Relaxed structures: P3121 BeF2(10-11) on Fm-3m Mg2Sn(110)

2 cells of BeF2(10-11) on 2 of Mg2Sn(110), with [1-210] along [1-10]; the film is strained by +4.1% and +3.3% in the plane and −0.8% along its normal. The learned potential PET-MAD placed the film on the substrate, for up to three pairs of terminations. DFT then relaxed up to 6 Å on each side of the interface, with the rest of the substrate held and the rest of the film rigid, and the same atoms of each slab alone.

The interface (36 Be, 72 F, 40 Mg and 20 Sn atoms), relaxed in r2SCAN+rVV10:
168
Lattice="4.7641 0 0 0 13.4749 0 0 0 56" pbc="T T F"
Sn 2.385 3.37 7.453
Sn 2.385 10.107 7.453
Mg 0.003 1.825 7.738
Mg 0.003 4.908 7.739
Mg 0.003 8.563 7.738
Mg 0.003 11.646 7.739
Sn 4.763 0 9.948
Mg 2.383 1.732 9.921
Mg 2.385 5.004 9.919
Sn 4.763 6.738 9.948
Mg 2.383 8.47 9.921
Mg 2.385 11.741 9.919
Mg 0 1.684 12.344
Sn 2.382 3.369 12.344
Mg 0 5.053 12.344
Mg 0 8.422 12.344
Sn 2.382 10.106 12.344
Mg 0 11.79 12.344
Sn 0 0 14.727
Mg 2.382 1.684 14.727
Mg 2.382 5.053 14.727
Sn 0 6.737 14.727
Mg 2.382 8.422 14.727
Mg 2.382 11.79 14.727
Mg 0 1.684 17.109
Sn 2.382 3.369 17.109
Mg 0 5.053 17.109
Mg 0 8.422 17.109
Sn 2.382 10.106 17.109
Mg 0 11.79 17.109
Sn 0 0 19.491
Mg 2.382 1.684 19.491
Mg 2.382 5.053 19.491
Sn 0 6.737 19.491
Mg 2.382 8.422 19.491
Mg 2.382 11.79 19.491
Mg 0 1.684 21.873
Sn 2.382 3.369 21.873
Mg 0 5.053 21.873
Mg 0 8.422 21.873
Sn 2.382 10.106 21.873
Mg 0 11.79 21.873
Sn 0 0 24.255
Mg 2.382 1.684 24.255
Mg 2.382 5.053 24.255
Sn 0 6.737 24.255
Mg 2.382 8.422 24.255
Mg 2.382 11.79 24.255
Mg 0.087 8.437 26.608
Sn 2.398 10.135 26.584
Mg 4.734 11.81 26.644
Mg 4.726 1.654 26.682
Sn 2.413 3.361 26.702
Mg 0.085 5.063 26.655
Mg 2.607 8.425 28.834
Mg 2.532 5.22 28.877
Sn 0.193 6.811 29.034
Mg 2.331 11.746 28.988
Sn 4.625 13.424 29.02
Mg 2.135 1.674 29.103
F 2.964 9.86 30.182
F 1.54 2.906 30.561
Be 3.956 0.405 31.447
Be 1.236 7.041 31.444
F 4.328 4.294 31.545
Be 0.54 3.068 31.73
F 2.412 6.006 31.708
Be 2.552 9.786 31.694
F 1.729 11.107 31.761
F 2.457 0.132 31.875
F 4.375 1.821 31.93
F 1.73 8.47 31.859
F 0.01 12.829 32.218
Be 3.78 5.525 32.325
F 0.053 6.675 32.357
Be 1.501 12.498 32.404
F 3.621 9.808 32.825
F 1.319 3.312 33.063
F 3.569 5.13 33.8
F 1.647 12.31 33.911
Be 3.856 9.719 34.384
Be 1.397 3.032 34.588
F 4.312 0.146 34.717
F 1.929 6.843 34.709
F 0.141 8.624 34.716
F 2.408 1.872 34.826
F 4.387 11.089 34.912
Be 0.481 12.396 34.929
Be 2.731 5.549 35.024
F 0.019 2.603 35.139
F 2.528 9.303 35.095
F 1.813 4.337 35.339
Be 3.789 1.442 35.384
Be 1.474 8.177 35.368
F 3.66 5.871 36.22
F 1.278 12.608 36.22
F 3.664 1.166 36.907
F 1.282 7.903 36.907
Be 3.731 5.598 37.745
Be 1.349 12.335 37.745
F 1.873 2.698 37.826
F 4.255 9.435 37.826
F 4.701 4.403 37.996
F 2.319 11.14 37.996
Be 2.748 1.432 38.123
Be 0.366 8.169 38.123
F 2.318 5.201 38.247
F 4.7 11.938 38.247
F 1.856 0.177 38.414
F 4.238 6.914 38.414
Be 1.351 4.006 38.501
Be 3.733 10.743 38.501
F 3.66 1.699 39.339
F 1.278 8.437 39.339
F 1.282 3.732 40.025
F 3.664 10.469 40.025
Be 3.731 1.427 40.863
F 4.255 5.264 40.945
Be 1.349 8.164 40.863
F 1.873 12.001 40.945
F 4.701 0.231 41.115
F 2.319 6.969 41.115
Be 0.366 3.998 41.241
Be 2.748 10.735 41.241
F 2.318 1.029 41.366
F 4.7 7.767 41.366
F 4.238 2.743 41.533
F 1.856 9.48 41.533
Be 3.733 6.572 41.619
Be 1.351 13.309 41.619
F 1.278 4.265 42.457
F 3.66 11.003 42.457
F 3.664 6.298 43.144
F 1.282 13.035 43.144
F 4.231 1.058 44.015
Be 1.412 3.967 43.969
F 1.849 7.795 44.015
Be 3.794 10.704 43.969
F 2.443 2.839 44.16
F 0.061 9.577 44.16
Be 2.744 6.579 44.348
Be 0.362 13.316 44.348
F 0.056 3.518 44.552
F 2.438 10.255 44.552
F 1.881 5.298 44.686
F 4.263 12.036 44.686
Be 3.79 2.36 44.758
Be 1.407 9.097 44.758
F 1.24 0.165 45.575
F 3.622 6.902 45.575
F 3.648 2.018 46.238
F 1.266 8.755 46.238
F 1.79 3.543 47.028
F 4.172 10.28 47.028
Be 3.83 6.62 47.086
Be 1.448 13.358 47.086
F 0.097 5.441 47.193
F 2.479 12.179 47.193
Be 1.486 4.947 47.303
Be 3.868 11.684 47.303
Be 2.838 2.381 47.561
F 2.498 5.993 47.633
Be 0.456 9.118 47.561
F 0.116 12.731 47.633
F 1.919 1.112 47.82
F 4.301 7.849 47.82
F 3.64 2.897 48.631
F 1.258 9.634 48.631

The strained slab of P3121 BeF2(10-11) alone (36 Be and 72 F atoms), relaxed in r2SCAN+rVV10:
108
Lattice="4.7641 0 0 0 13.4749 0 0 0 32" pbc="T T F"
F 1.328 2.486 7.085
F 3.715 9.231 7.084
F 4.387 4.333 7.868
F 2.004 11.072 7.868
Be 0.53 3.048 8.13
F 2.566 6.193 8.061
Be 2.913 9.789 8.129
F 0.181 12.932 8.062
Be 3.933 0.505 8.379
Be 1.553 7.242 8.377
F 2.548 0.009 8.527
F 0.168 6.745 8.525
Be 3.903 5.56 8.6
Be 1.519 12.298 8.601
F 4.239 1.904 8.687
F 1.861 8.64 8.683
F 1.338 3.436 9.45
F 3.719 10.176 9.451
F 3.684 5.263 10.109
F 1.3 11.999 10.11
Be 1.473 3.085 10.927
Be 3.854 9.823 10.927
F 4.338 0.147 10.995
F 1.956 6.885 10.994
F 2.498 1.922 11.14
F 0.117 8.66 11.138
Be 2.81 5.599 11.334
Be 0.427 12.336 11.335
F 0.123 2.607 11.521
F 2.505 9.344 11.521
Be 3.862 1.475 11.71
F 1.914 4.385 11.676
Be 1.48 8.212 11.71
F 4.295 11.122 11.677
F 3.729 5.882 12.539
F 1.347 12.619 12.539
F 3.733 1.177 13.225
F 1.351 7.915 13.225
F 1.942 2.709 14.145
Be 3.8 5.609 14.063
F 4.324 9.447 14.145
Be 1.418 12.347 14.063
F 0.005 4.414 14.315
F 2.387 11.152 14.315
Be 2.817 1.443 14.441
Be 0.434 8.181 14.441
F 2.387 5.212 14.566
F 0.004 11.95 14.566
F 1.925 0.188 14.733
F 4.307 6.925 14.733
Be 1.419 4.017 14.819
Be 3.801 10.755 14.819
F 3.729 1.711 15.657
F 1.347 8.448 15.657
F 1.351 3.743 16.344
F 3.733 10.481 16.344
Be 3.8 1.438 17.182
Be 1.418 8.175 17.182
F 4.324 5.275 17.264
F 1.942 12.013 17.264
F 0.005 0.243 17.433
F 2.387 6.98 17.433
Be 0.434 4.009 17.56
Be 2.817 10.747 17.56
F 2.387 1.041 17.684
F 0.004 7.778 17.684
F 4.307 2.754 17.851
Be 3.801 6.583 17.938
F 1.925 9.492 17.851
Be 1.419 13.321 17.938
F 1.347 4.277 18.776
F 3.729 11.014 18.776
F 3.733 6.309 19.462
F 1.351 13.047 19.462
F 4.299 1.069 20.334
Be 1.481 3.978 20.288
F 1.917 7.807 20.334
Be 3.863 10.716 20.288
F 2.512 2.851 20.479
F 0.13 9.588 20.479
Be 2.813 6.59 20.667
Be 0.431 13.328 20.667
F 0.124 3.529 20.871
F 2.506 10.267 20.871
F 1.95 5.31 21.005
F 4.332 12.047 21.005
Be 3.858 2.371 21.076
Be 1.476 9.109 21.076
F 1.308 0.176 21.894
F 3.69 6.913 21.894
F 3.717 2.029 22.556
F 1.335 8.767 22.556
F 1.859 3.554 23.347
F 4.241 10.292 23.347
Be 3.898 6.632 23.404
Be 1.516 13.369 23.404
F 0.166 5.453 23.512
F 2.548 12.19 23.512
Be 1.554 4.958 23.621
Be 3.936 11.696 23.621
Be 2.906 2.392 23.88
Be 0.524 9.13 23.88
F 2.567 6.005 23.952
F 0.185 12.742 23.952
F 1.988 1.123 24.139
F 4.37 7.86 24.139
F 3.708 2.908 24.95
F 1.326 9.646 24.95
